Relaxed surfaces of Te9Sc18As12Cs (P-62m)

Miller indices refer to the conventional cell with roughly a = 6.9 Å, c = 25.4 Å. A slab's termination, or an adsorbate's site, needn't be the most stable one. Unless it was free, the lattice is the bulk crystal's, which may come from another functional.

A (0001) slab (24 As, 2 Cs, 36 Sc and 18 Te atoms), relaxed in r2SCAN+rVV10:
80
Lattice="6.8394 0 0 0 11.8461 0 0 0 41.8619" pbc="T T F"
Cs 6.834 0 8.468
Te 2.336 0 11.194
Te 5.685 2.017 11.205
Te 2.272 3.954 11.17
Te 5.687 5.923 11.176
Te 2.272 7.892 11.17
Te 5.685 9.829 11.205
Sc 4.589 0 12.919
Sc 1.152 1.988 12.898
Sc 4.539 3.977 12.909
Sc 1.127 5.923 12.889
Sc 4.539 7.869 12.909
Sc 1.152 9.858 12.898
As 0.015 0 14.507
As 3.424 1.975 14.512
As 6.836 3.95 14.513
As 3.405 5.923 14.525
As 6.836 7.896 14.513
As 3.424 9.871 14.512
Sc 2.286 0 15.994
Sc 5.703 1.976 15.993
Sc 2.274 3.946 15.997
Sc 5.699 5.923 15.996
Sc 2.274 7.9 15.997
Sc 5.703 9.87 15.993
As 4.563 0 17.618
As 1.14 1.972 17.619
As 4.559 3.948 17.618
As 1.138 5.923 17.62
As 4.559 7.898 17.618
As 1.14 9.874 17.619
Sc -0.001 0 19.022
Sc 3.42 1.974 19.021
Sc 6.839 3.949 19.023
Sc 3.42 5.923 19.022
Sc 6.839 7.898 19.023
Sc 3.42 9.872 19.021
Te 2.28 0 20.931
Te 5.7 1.975 20.932
Te 2.28 3.949 20.93
Te 5.7 5.923 20.931
Te 2.28 7.898 20.93
Te 5.7 9.872 20.932
Sc 0.001 0 22.84
Sc 3.419 1.974 22.839
Sc 0.001 3.949 22.841
Sc 3.419 5.923 22.84
Sc 0.001 7.897 22.841
Sc 3.419 9.872 22.839
As 4.558 0 24.242
As 1.139 1.975 24.244
As 4.56 3.951 24.243
As 1.143 5.923 24.244
As 4.56 7.895 24.243
As 1.139 9.871 24.244
Sc 2.279 0 25.866
Sc 5.694 1.977 25.864
Sc 2.283 3.947 25.869
Sc 5.705 5.923 25.868
Sc 2.283 7.899 25.869
Sc 5.694 9.869 25.864
As 6.825 0 27.337
As 3.416 1.973 27.349
As 0.004 3.948 27.35
As 0.004 7.898 27.35
As 3.416 9.873 27.349
As 3.434 5.923 27.355
Sc 1.169 5.923 28.943
Sc 4.547 0 28.973
Sc 1.12 1.946 28.953
Sc 4.572 3.935 28.964
Sc 4.572 7.911 28.964
Sc 1.12 9.9 28.953
Te 2.267 0 30.685
Te 5.692 1.969 30.692
Te 2.265 3.906 30.657
Te 5.755 5.923 30.668
Te 2.265 7.94 30.657
Te 5.692 9.877 30.692
Cs 3.414 5.923 33.394

A (11-20) slab (48 As, 4 Cs, 72 Sc and 36 Te atoms), relaxed in r2SCAN+rVV10 with the first 116 atoms held:
160
Lattice="11.8461 0 0 0 25.4819 0 0 0 34.6185" pbc="T T F"
Sc 0 1.907 12.75
Sc 3.949 1.908 12.75
Sc 7.897 1.908 12.75
As 0 6.41 12.75
As 3.949 6.413 12.75
As 7.897 6.413 12.75
As 0 19.072 12.75
As 3.949 19.069 12.75
As 7.897 19.069 12.75
Sc 0 23.575 12.75
Sc 3.949 23.574 12.75
Sc 7.897 23.574 12.75
As 1.974 3.311 13.889
As 5.923 3.311 13.89
As 9.872 3.311 13.889
Sc 1.966 8.029 13.885
Sc 5.923 8.029 13.9
Sc 9.881 8.029 13.885
Sc 1.966 17.453 13.885
Sc 5.923 17.453 13.9
Sc 9.881 17.453 13.885
As 1.974 22.171 13.889
As 5.923 22.171 13.89
As 9.872 22.171 13.889
Te 0 0 15.03
Te 3.948 0 15.029
Te 7.898 0 15.029
Sc 0 4.936 15.032
Sc 3.946 4.936 15.028
Sc 7.9 4.936 15.028
Te 3.926 9.736 15.016
Te 7.92 9.736 15.016
Te 3.926 15.746 15.016
Te 7.92 15.746 15.016
Sc 0 20.546 15.032
Sc 3.946 20.546 15.028
Sc 7.9 20.546 15.028
Te 0 9.736 15.056
Te 0 15.746 15.056
Sc 1.974 1.908 16.169
Sc 5.923 1.907 16.169
Sc 9.872 1.908 16.169
As 1.974 6.413 16.169
As 5.923 6.41 16.169
As 9.872 6.413 16.169
Cs 5.923 12.741 16.169
As 1.974 19.069 16.169
As 5.923 19.072 16.169
As 9.872 19.069 16.169
Sc 1.974 23.574 16.169
Sc 5.923 23.575 16.169
Sc 9.872 23.574 16.169
As 0 3.311 17.31
As 3.949 3.311 17.309
As 7.897 3.311 17.309
Sc 0 8.029 17.32
Sc 3.957 8.029 17.304
Sc 7.889 8.029 17.304
Sc 0 17.453 17.32
Sc 3.957 17.453 17.304
Sc 7.889 17.453 17.304
As 0 22.171 17.31
As 3.949 22.171 17.309
As 7.897 22.171 17.309
Te 1.975 0 18.449
Te 5.923 0 18.45
Te 9.871 0 18.449
Sc 1.977 4.936 18.448
Sc 9.869 4.936 18.448
Te 1.997 9.736 18.436
Te 9.849 9.736 18.436
Te 1.997 15.746 18.436
Te 9.849 15.746 18.436
Sc 1.977 20.546 18.448
Sc 9.869 20.546 18.448
Sc 5.923 4.936 18.452
Te 5.923 9.736 18.475
Te 5.923 15.746 18.475
Sc 5.923 20.546 18.452
Sc 0 1.907 19.589
Sc 3.949 1.908 19.589
Sc 7.897 1.908 19.589
As 0 6.41 19.589
As 3.949 6.413 19.589
As 7.897 6.413 19.589
Cs 0 12.741 19.589
As 0 19.072 19.589
As 3.949 19.069 19.589
As 7.897 19.069 19.589
Sc 0 23.575 19.589
Sc 3.949 23.574 19.589
Sc 7.897 23.574 19.589
As 1.974 3.311 20.729
As 5.923 3.311 20.73
As 9.872 3.311 20.729
Sc 1.966 8.029 20.724
Sc 5.923 8.029 20.739
Sc 9.881 8.029 20.724
Sc 1.966 17.453 20.724
Sc 5.923 17.453 20.739
Sc 9.881 17.453 20.724
As 1.974 22.171 20.729
As 5.923 22.171 20.73
As 9.872 22.171 20.729
Sc 0 4.936 21.872
Sc 3.946 4.936 21.868
Sc 7.9 4.936 21.868
Te 0 9.736 21.895
Te 3.926 9.736 21.856
Te 7.92 9.736 21.856
Te 0 15.746 21.895
Te 3.926 15.746 21.856
Te 7.92 15.746 21.856
Sc 0 20.546 21.872
Sc 3.946 20.546 21.868
Sc 7.9 20.546 21.868
Te 0 0 8.126
Te 3.949 0 8.126
Te 7.898 0 8.126
Sc 1.974 1.787 9.502
Sc 5.923 1.786 9.502
Sc 9.872 1.787 9.502
Sc 1.974 23.695 9.502
Sc 5.923 23.696 9.502
Sc 9.872 23.695 9.502
As 0 3.353 10.413
As 3.949 3.352 10.414
As 7.897 3.352 10.414
As 0 22.129 10.413
As 3.949 22.13 10.414
As 7.897 22.13 10.414
Te 1.974 0 11.702
Te 5.923 0 11.702
Te 9.872 0 11.702
Sc 1.975 4.841 11.766
Sc 5.923 4.842 11.767
Sc 9.871 4.841 11.766
Sc 1.975 20.641 11.766
Sc 5.923 20.64 11.767
Sc 9.871 20.641 11.766
As 1.973 6.298 23.007
As 5.923 6.299 23.008
As 9.873 6.298 23.007
As 1.973 19.183 23.007
As 5.923 19.183 23.008
As 9.873 19.183 23.007
Cs 5.923 12.741 23.733
Sc 0 7.935 24.069
Sc 3.945 7.955 24.051
Sc 7.902 7.955 24.051
Sc 0 17.547 24.069
Sc 3.945 17.527 24.051
Sc 7.902 17.527 24.051
Cs 0 12.741 24.983
Te 5.923 9.146 25.699
Te 1.967 9.15 25.714
Te 9.879 9.15 25.714
Te 1.967 16.332 25.714
Te 5.923 16.336 25.699
Te 9.879 16.332 25.714

A (11-21) slab (48 As, 4 Cs, 72 Sc and 36 Te atoms), relaxed in r2SCAN+rVV10 with the first 108 atoms held:
160
Lattice="11.8461 0 0 5.9231 25.7104 0 0 0 34.6476" pbc="T T F"
Sc 3.957 16.692 12.766
Sc 7.889 16.692 12.766
Sc 11.846 16.69 12.781
Sc 3.949 0.981 12.963
Sc 7.897 0.981 12.963
Sc 11.846 0.981 12.963
As 7.897 21.368 13.398
As 11.846 21.368 13.399
As 15.795 21.368 13.398
As 3.949 5.446 13.562
As 7.897 5.446 13.562
As 11.846 5.444 13.562
Te 5.923 14.845 13.7
Te 9.849 14.85 13.661
Te 13.843 14.85 13.661
As 1.974 2.22 14.279
As 5.923 2.22 14.28
As 9.872 2.22 14.279
Sc 5.923 19.605 14.315
Sc 9.869 19.605 14.311
Sc 13.823 19.605 14.311
Cs 11.846 11.718 14.404
Sc 1.966 6.897 14.902
Sc 5.923 6.895 14.917
Sc 9.881 6.897 14.902
Te 5.923 24.497 14.969
Te 9.871 24.497 14.969
Te 13.821 24.497 14.969
As 7.897 17.99 15.246
As 11.846 17.993 15.246
As 15.795 17.99 15.246
Sc 3.946 3.68 15.624
Sc 7.9 3.68 15.624
Sc 11.846 3.679 15.628
Sc 7.897 22.455 15.845
Sc 11.846 22.455 15.845
Sc 15.795 22.455 15.845
Sc 5.923 16.235 16.17
Sc 9.881 16.237 16.155
Sc 13.812 16.237 16.155
Te 3.926 8.438 16.251
Te 7.92 8.438 16.251
Te 11.846 8.433 16.29
Sc 1.974 0.526 16.352
Sc 5.923 0.526 16.352
Sc 9.872 0.526 16.352
As 5.923 20.913 16.789
As 9.872 20.913 16.788
As 13.82 20.913 16.788
As 1.974 4.991 16.952
As 5.923 4.989 16.951
As 9.872 4.991 16.952
Te 3.926 14.395 17.05
Te 7.92 14.395 17.05
Te 11.846 14.39 17.089
As 3.949 1.765 17.668
As 7.897 1.765 17.668
As 11.846 1.765 17.669
Sc 11.846 19.15 17.704
Sc 7.9 19.15 17.7
Sc 15.793 19.15 17.7
Cs 5.923 11.263 17.793
Sc 3.957 6.442 18.291
Sc 7.889 6.442 18.291
Sc 11.846 6.44 18.306
Te 7.898 24.043 18.358
Te 11.846 24.043 18.359
Te 15.794 24.043 18.358
As 5.923 17.538 18.635
As 9.872 17.535 18.635
As 13.82 17.535 18.635
Sc 1.977 3.225 19.013
Sc 5.923 3.224 19.017
Sc 9.869 3.225 19.013
Sc 5.923 22.001 19.234
Sc 9.872 22 19.234
Sc 13.82 22 19.234
Sc 3.957 15.782 19.545
Sc 7.889 15.782 19.545
Te 1.997 7.983 19.64
Te 9.849 7.983 19.64
Sc 11.846 15.78 19.56
Sc 3.949 0.071 19.742
Sc 7.897 0.071 19.742
Sc 11.846 0.071 19.742
Te 5.923 7.978 19.679
As 7.897 20.458 20.177
As 11.846 20.458 20.178
As 15.795 20.458 20.177
As 3.949 4.536 20.341
As 7.897 4.536 20.341
As 11.846 4.534 20.34
Te 9.849 13.94 20.439
Te 13.843 13.94 20.439
Te 5.923 13.935 20.478
As 1.974 1.31 21.058
As 5.923 1.31 21.059
As 9.872 1.31 21.058
Sc 5.923 18.695 21.093
Sc 9.869 18.696 21.09
Sc 13.823 18.696 21.09
Cs 11.846 10.808 21.183
Sc 1.966 5.987 21.681
Sc 5.923 5.985 21.696
Sc 9.881 5.987 21.681
As 3.949 17.08 22.024
As 7.897 17.08 22.024
As 11.846 17.083 22.025
Te 5.923 25.399 8.139
Te 9.872 25.398 8.138
Te 13.82 25.398 8.138
Sc 7.897 23.443 9.267
Sc 11.846 23.443 9.267
Sc 15.795 23.443 9.267
Sc 1.974 1.28 9.735
Sc 5.923 1.279 9.736
Sc 9.872 1.28 9.735
As 5.923 21.772 9.961
As 9.872 21.772 9.962
As 13.82 21.772 9.962
As 3.949 2.72 10.838
As 7.897 2.72 10.838
As 11.846 2.721 10.839
Sc 7.899 20.101 11.088
Sc 11.846 20.099 11.089
Sc 15.794 20.101 11.088
Te 7.897 24.928 11.68
Te 11.846 24.928 11.68
Te 15.795 24.928 11.68
As 5.923 18.368 11.759
As 9.873 18.364 11.765
As 13.819 18.364 11.765
Sc 1.978 4.012 12.377
Sc 5.923 4.014 12.379
Sc 9.868 4.012 12.377
Sc 5.923 22.89 12.476
Sc 9.871 22.889 12.476
Sc 13.821 22.889 12.476
Sc 3.948 2.77 22.264
Sc 7.898 2.77 22.264
Sc 11.846 2.768 22.266
Sc 5.923 15.388 22.897
Sc 9.879 15.36 22.872
Sc 13.814 15.36 22.872
Te 3.934 7.446 23.191
Te 7.912 7.446 23.191
Te 11.846 7.443 23.202
Cs 5.923 10.862 23.332
As 1.974 3.895 23.623
As 5.923 3.889 23.627
As 9.872 3.895 23.623
Te 11.846 13.849 24.252
Te 3.935 14.058 24.44
Te 7.911 14.058 24.44
Sc 3.955 5.249 24.969
Sc 7.891 5.249 24.969
Sc 11.846 5.249 24.973
Te 1.987 5.754 26.942
Te 5.923 5.846 26.93
Te 9.859 5.754 26.942

A (21-30) slab (60 As, 5 Cs, 90 Sc and 45 Te atoms), relaxed in r2SCAN+rVV10 with the first 120 atoms held:
200
Lattice="18.0953 0 0 0 25.4819 0 0 0 31.3307" pbc="T T F"
Te 8.616 0 12.667
Sc 2.585 1.908 12.668
As 14.649 3.311 12.667
Sc 8.615 4.936 12.666
As 2.585 6.413 12.668
Sc 14.658 8.029 12.664
Te 8.597 9.736 12.651
Te 8.597 15.746 12.651
Sc 14.658 17.453 12.664
As 2.585 19.069 12.668
Sc 8.615 20.546 12.666
As 14.649 22.171 12.667
Sc 2.585 23.574 12.668
Te 12.495 0 13.414
Sc 6.463 1.908 13.414
As 0.43 3.311 13.413
Sc 12.497 4.936 13.413
As 6.463 6.413 13.414
Sc 0.423 8.029 13.407
Te 12.519 9.736 13.405
Te 12.519 15.746 13.405
Sc 0.423 17.453 13.407
As 6.463 19.069 13.414
Sc 12.497 20.546 13.413
As 0.43 22.171 13.413
Sc 6.463 23.574 13.414
Te 16.372 0 14.161
Sc 10.34 1.907 14.16
As 4.308 3.311 14.161
Sc 16.371 4.936 14.163
As 10.34 6.41 14.16
Sc 4.306 8.029 14.17
Te 16.367 9.736 14.186
Cs 10.34 12.741 14.16
Te 16.367 15.746 14.186
Sc 4.306 17.453 14.17
As 10.34 19.072 14.16
Sc 16.371 20.546 14.163
As 4.308 22.171 14.161
Sc 10.34 23.575 14.16
Te 2.154 0 14.906
Sc 14.218 1.908 14.906
As 8.187 3.311 14.906
Sc 2.152 4.936 14.905
As 14.218 6.413 14.906
Sc 8.196 8.029 14.903
Te 2.134 9.736 14.889
Te 2.134 15.746 14.889
Sc 8.196 17.453 14.903
As 14.218 19.069 14.906
Sc 2.152 20.546 14.905
As 8.187 22.171 14.906
Sc 14.218 23.574 14.906
Sc 12.056 8.029 15.646
Te 6.057 9.736 15.644
Te 6.057 15.746 15.644
Sc 12.056 17.453 15.646
Te 6.032 0 15.652
Sc 0 1.908 15.653
As 12.063 3.311 15.652
Sc 6.034 4.936 15.652
As 0 6.413 15.653
As 0 19.069 15.653
Sc 6.034 20.546 15.652
As 12.063 22.171 15.652
Sc 0 23.574 15.653
Te 9.909 0 16.399
Sc 3.878 1.907 16.399
As 15.941 3.311 16.4
Sc 9.909 4.936 16.402
As 3.878 6.41 16.399
Sc 15.939 8.029 16.409
Te 9.904 9.736 16.425
Cs 3.878 12.741 16.399
Te 9.904 15.746 16.425
Sc 15.939 17.453 16.409
As 3.878 19.072 16.399
Sc 9.909 20.546 16.402
As 15.941 22.171 16.4
Sc 3.878 23.575 16.399
Te 13.787 0 17.145
Sc 7.755 1.908 17.145
As 1.724 3.311 17.145
Sc 13.785 4.936 17.143
As 7.755 6.413 17.145
Sc 1.733 8.029 17.142
Te 13.767 9.736 17.128
Te 13.767 15.746 17.128
Sc 1.733 17.453 17.142
As 7.755 19.069 17.145
Sc 13.785 20.546 17.143
As 1.724 22.171 17.145
Sc 7.755 23.574 17.145
Te 17.665 0 17.891
Sc 11.633 1.908 17.891
As 5.6 3.311 17.891
Sc 17.667 4.936 17.89
As 11.633 6.413 17.891
Sc 5.593 8.029 17.885
Te 17.689 9.736 17.883
Te 17.689 15.746 17.883
Sc 5.593 17.453 17.885
As 11.633 19.069 17.891
Sc 17.667 20.546 17.89
As 5.6 22.171 17.891
Sc 11.633 23.574 17.891
Te 3.447 0 18.638
Sc 15.51 1.907 18.638
As 9.478 3.311 18.638
Sc 3.446 4.936 18.64
As 15.51 6.41 18.638
Sc 9.477 8.029 18.648
Cs 15.51 12.741 18.638
Sc 9.477 17.453 18.648
As 15.51 19.072 18.638
Sc 3.446 20.546 18.64
As 9.478 22.171 18.638
Sc 15.51 23.575 18.638
Te 3.442 9.736 18.663
Te 3.442 15.746 18.663
Te 3.179 0 8.086
Te 7.241 0 8.807
Sc 1.323 2.015 9.249
Sc 1.323 23.467 9.249
Te 11.148 0 9.537
As 17.268 3.441 9.681
As 17.268 22.041 9.681
Sc 5.131 1.792 9.851
Sc 5.131 23.69 9.851
Te 14.98 0 10.257
As 3.084 3.43 10.421
As 3.084 22.052 10.421
Sc 8.983 1.801 10.538
Sc 8.983 23.681 10.538
Sc 15.205 5.039 10.737
Sc 15.205 20.443 10.737
As 6.891 3.369 11.091
As 6.891 22.113 11.091
Te 0.816 0 11.2
As 12.98 6.472 11.167
As 12.98 19.009 11.167
Sc 12.821 1.765 11.263
Sc 12.821 23.717 11.263
Sc 0.841 4.883 11.354
Sc 0.841 20.599 11.354
Sc 16.72 1.902 11.803
As 10.734 3.31 11.84
As 10.734 22.172 11.84
Sc 16.72 23.58 11.803
As 16.874 6.575 11.882
As 16.874 18.907 11.882
Te 4.72 0 12.001
Sc 4.747 4.881 12.105
Sc 4.747 20.601 12.105
Sc 10.842 8.055 12.152
Sc 10.842 17.427 12.152
Sc 1.153 1.889 19.197
Sc 1.153 23.593 19.197
Sc 7.3 4.955 19.253
As 1.334 6.316 19.341
As 1.334 19.166 19.341
Sc 7.3 20.527 19.253
As 13.328 3.192 19.424
Sc 13.322 7.933 19.368
Sc 13.322 17.549 19.368
As 13.328 22.29 19.424
Te 7.337 9.726 19.469
Te 7.337 15.756 19.469
Sc 11.226 4.892 19.961
Sc 17.383 7.869 19.985
Sc 17.383 17.613 19.985
Sc 11.226 20.59 19.961
As 5.156 6.298 20.123
As 5.156 19.184 20.123
As 17.21 3.185 20.167
As 17.21 22.297 20.167
Te 11.361 9.748 20.284
Te 11.361 15.734 20.284
Sc 15.052 4.847 20.657
Sc 15.052 20.635 20.657
As 9.057 6.221 20.807
Sc 3.003 7.955 20.84
Sc 3.003 17.527 20.84
As 9.057 19.261 20.807
As 12.944 6.267 21.616
Sc 6.909 7.948 21.612
Sc 6.909 17.534 21.612
As 12.944 19.215 21.616
Cs 3.089 12.741 21.681
Cs 8.919 12.741 21.667
Te 15.333 7.501 22.119
Sc 10.666 7.79 22.126
Sc 10.666 17.692 22.126
Te 15.333 17.981 22.119
Te 0.536 8.894 22.18
Te 0.536 16.588 22.18
Te 4.621 9.083 22.763
Te 4.621 16.399 22.763
Te 8.71 8.915 23.611
Te 8.71 16.567 23.611

A (20-21) slab (48 As, 4 Cs, 72 Sc and 36 Te atoms), relaxed in r2SCAN+rVV10 with the first 63 atoms held:
160
Lattice="6.8394 0 0 3.4197 51.3069 0 0 0 29.3692" pbc="T T F"
Te 9.106 34.529 12.354
Sc 6.839 0.983 12.453
As 3.42 18.26 12.474
As 4.559 2.377 12.615
Sc 5.702 19.724 12.644
Sc 2.278 3.991 12.805
As 7.98 21.339 12.832
As 6.839 5.458 12.973
Sc 3.42 22.733 12.994
Te 9.106 40.499 13.048
Sc 4.555 7.065 13.151
Te 5.7 24.628 13.214
Sc 4.555 42.191 13.276
Te 2.267 8.756 13.38
Sc 3.42 26.522 13.434
As 6.839 43.797 13.454
As 7.98 27.916 13.596
Sc 9.118 45.264 13.622
Sc 5.702 29.531 13.784
As 4.559 46.879 13.813
As 3.42 30.995 13.954
Sc 6.839 48.272 13.974
Te 2.267 14.726 14.073
Sc 7.989 32.603 14.141
Sc 4.555 16.426 14.239
Te 9.119 50.167 14.194
Te 5.726 34.299 14.338
Sc 3.42 0.755 14.415
As 6.839 18.03 14.435
As 1.14 2.149 14.577
Sc 2.278 19.496 14.607
Cs 3.42 37.284 14.685
Sc 5.698 3.764 14.762
As 4.559 21.111 14.792
As 3.42 5.23 14.935
Sc 6.839 22.505 14.955
Te 5.726 40.269 15.032
Sc 1.135 6.835 15.13
Te 2.28 24.4 15.175
Sc 7.989 41.964 15.229
Te 5.686 8.534 15.296
Sc 6.839 26.295 15.395
As 3.42 43.572 15.415
As 4.559 27.689 15.556
Sc 5.702 45.036 15.586
Sc 2.278 29.303 15.747
As 7.98 46.651 15.773
As 6.839 30.77 15.915
Sc 3.42 48.045 15.935
Te 5.686 14.504 15.99
Sc 4.555 32.376 16.093
Sc 1.135 16.196 16.218
Te 5.7 49.939 16.155
Te 9.106 34.068 16.321
Sc 6.839 0.527 16.376
As 3.42 17.802 16.396
As 4.56 1.921 16.538
Sc 5.698 19.269 16.564
Sc 2.282 3.536 16.725
As 7.979 20.883 16.754
As 6.839 5 16.895
Sc 3.42 22.277 16.916
Te 9.106 40.038 17.015
Te 5.445 17.729 7.427
As 2.848 20.055 8.185
Sc 1.259 17.811 8.439
Te 8.855 43.168 8.466
As 7.863 21.771 8.727
Sc 5.594 20.182 8.948
Te 5.372 25.042 8.973
Sc 3.326 22.971 9.208
As 6.25 45.528 9.174
Te 5.847 33.795 9.536
Sc 4.67 43.289 9.456
Te 2.317 15.562 9.635
As 7.894 28.351 9.6
Sc 3.249 26.983 9.715
As 4.431 47.266 9.706
Sc 8.994 45.675 9.938
Te 8.764 50.559 9.947
As 3.444 31.252 9.984
Sc 5.746 30.026 10.111
Sc 6.732 48.49 10.185
Sc 4.628 17.053 10.332
Sc 8.207 32.784 10.431
As 1.036 2.566 10.598
Te 5.763 8.156 10.631
As 6.907 18.556 10.619
Sc 3.231 1.21 10.699
Te 5.734 41.022 10.657
As 3.412 5.531 10.936
Sc 2.269 20.077 10.87
Sc 5.686 4.232 11.047
As 4.58 21.552 10.971
Sc 6.806 22.981 10.972
Te 2.214 24.808 11.198
Sc 1.328 7.105 11.389
Sc 6.809 26.746 11.388
Sc 8.061 42.523 11.383
Cs 6.447 37.183 11.48
As 4.565 28.144 11.644
As 3.475 44.054 11.62
Sc 2.292 29.684 11.845
Te 5.707 15.036 11.905
Sc 5.679 45.596 11.851
As 7.989 47.075 11.947
Sc 3.372 48.507 11.934
As 6.895 31.219 12.108
Sc 4.613 32.772 12.086
Te 5.625 50.333 12.179
Sc 1.194 16.663 12.261
Cs 5.089 11.467 12.835
Sc 4.606 6.585 17.098
Sc 4.502 41.874 17.084
Te 5.625 24.234 17.187
As 6.894 43.295 17.296
Te 2.311 8.272 17.431
Sc 3.375 26.059 17.426
As 7.988 27.49 17.422
Sc 5.673 28.971 17.513
Sc 9.159 44.887 17.575
As 3.471 30.507 17.752
As 4.596 46.42 17.755
Cs 7.111 11.429 17.888
Sc 4.728 16.143 17.976
Sc 8.053 32.064 17.984
Sc 6.832 47.822 17.997
Te 9.062 49.786 18.169
Sc 2.257 19.046 18.311
Sc 3.388 0.294 18.403
As 1.162 1.724 18.398
As 6.846 17.703 18.414
Sc 5.688 3.191 18.497
As 3.489 4.726 18.74
Te 2.379 14.931 18.665
Sc 6.65 22.056 18.669
Te 5.72 33.519 18.682
As 4.457 20.698 18.77
Sc 1.224 6.241 19.005
Sc 8.305 41.829 19.058
Sc 6.728 26.077 19.185
As 3.593 43.176 19.234
Te 1.923 24.012 19.425
Sc 2.15 28.895 19.431
Sc 5.912 44.444 19.429
Sc 3.325 47.646 19.648
Te 5.751 7.759 19.705
As 4.426 27.295 19.661
As 8.018 46.283 19.736
Sc 4.675 31.281 19.915
Sc 6.755 0.311 20.164
As 6.241 29.014 20.196
Sc 2.174 3.108 20.418
Te 5.423 49.585 20.4
As 4.452 1.521 20.644
Sc 4.688 5.495 20.902
Te 8.845 31.383 20.9
As 6.269 3.25 21.176
Te 6.815 42.567 21.233
Te 2.038 5.59 21.913

A (10-11) slab (24 As, 2 Cs, 36 Sc and 18 Te atoms), relaxed in r2SCAN+rVV10 with the first 31 atoms held:
80
Lattice="6.8394 0 0 3.4197 26.1613 0 0 0 27.6087" pbc="T T F"
As 4.559 1.437 11.67
Sc 9.118 19.119 11.724
Cs 3.42 11.069 11.882
Sc 2.278 3.02 12.041
As 4.559 20.701 12.095
As 6.839 4.458 12.373
Sc 6.839 22.068 12.412
Te 5.726 13.996 12.563
Sc 4.555 6.034 12.73
Te 9.119 23.926 12.844
Sc 7.989 15.659 12.949
Te 2.267 7.69 13.147
As 3.42 17.235 13.316
Sc 6.839 25.784 13.276
As 1.14 0.99 13.594
Sc 5.702 18.671 13.649
Sc 5.698 2.574 13.959
As 7.98 20.254 14.017
As 3.42 4.011 14.296
Sc 3.42 21.621 14.335
Te 2.267 13.544 14.508
Sc 1.135 5.583 14.67
Te 5.7 23.479 14.767
Sc 4.555 15.214 14.864
Te 5.686 7.253 15.026
As 6.839 16.786 15.238
Sc 3.42 25.337 15.199
As 4.56 0.543 15.517
Sc 9.118 18.224 15.575
Sc 2.282 2.126 15.885
As 4.559 19.808 15.94
Te 2.127 7.132 8.019
As 6.271 4.775 8.133
Te 5.493 16.839 8.182
As 4.726 21.631 8.26
Sc 1.879 4.222 8.439
Te 8.957 24.911 8.714
Sc 6.876 22.822 8.786
Sc 4.637 6.563 9.012
Sc 8.017 16.725 9.399
As 3.257 18.285 9.371
Sc 3.389 0.379 9.651
As 1.227 1.87 9.657
Sc 5.567 19.595 9.803
As 7.968 21.034 10.184
Sc 5.786 3.368 10.25
Sc 3.393 22.458 10.289
As 3.443 4.829 10.548
Te 2.303 14.455 10.452
Sc 1.185 6.434 10.856
Te 5.777 8.18 10.942
Te 5.621 24.349 10.906
Sc 4.54 16.194 11.046
Sc 6.832 0.072 11.259
As 6.825 17.683 11.501
As 6.832 3.561 16.16
Sc 6.828 21.169 16.343
Te 5.753 13.011 16.638
Sc 4.591 5.073 16.686
Te 9.026 23.055 16.704
Sc 7.987 14.793 16.78
As 3.434 16.398 17.048
Te 2.361 6.907 17.055
Sc 5.782 17.867 17.35
Sc 6.793 24.948 17.334
As 1.103 0.186 17.411
Sc 5.526 1.654 17.787
As 8.059 19.367 17.962
Sc 3.38 20.863 17.952
As 3.318 3.029 18.129
Cs 6.117 9.099 18.149
Sc 1.283 4.651 18.213
Sc 4.625 14.645 18.555
Sc 3.434 24.585 18.828
Te 5.521 22.498 18.899
Sc 8.736 17.017 19.16
As 8.129 25.794 19.348
Te 5.757 5.357 19.371
As 6.306 16.391 19.414
Te 2.152 14.094 19.626
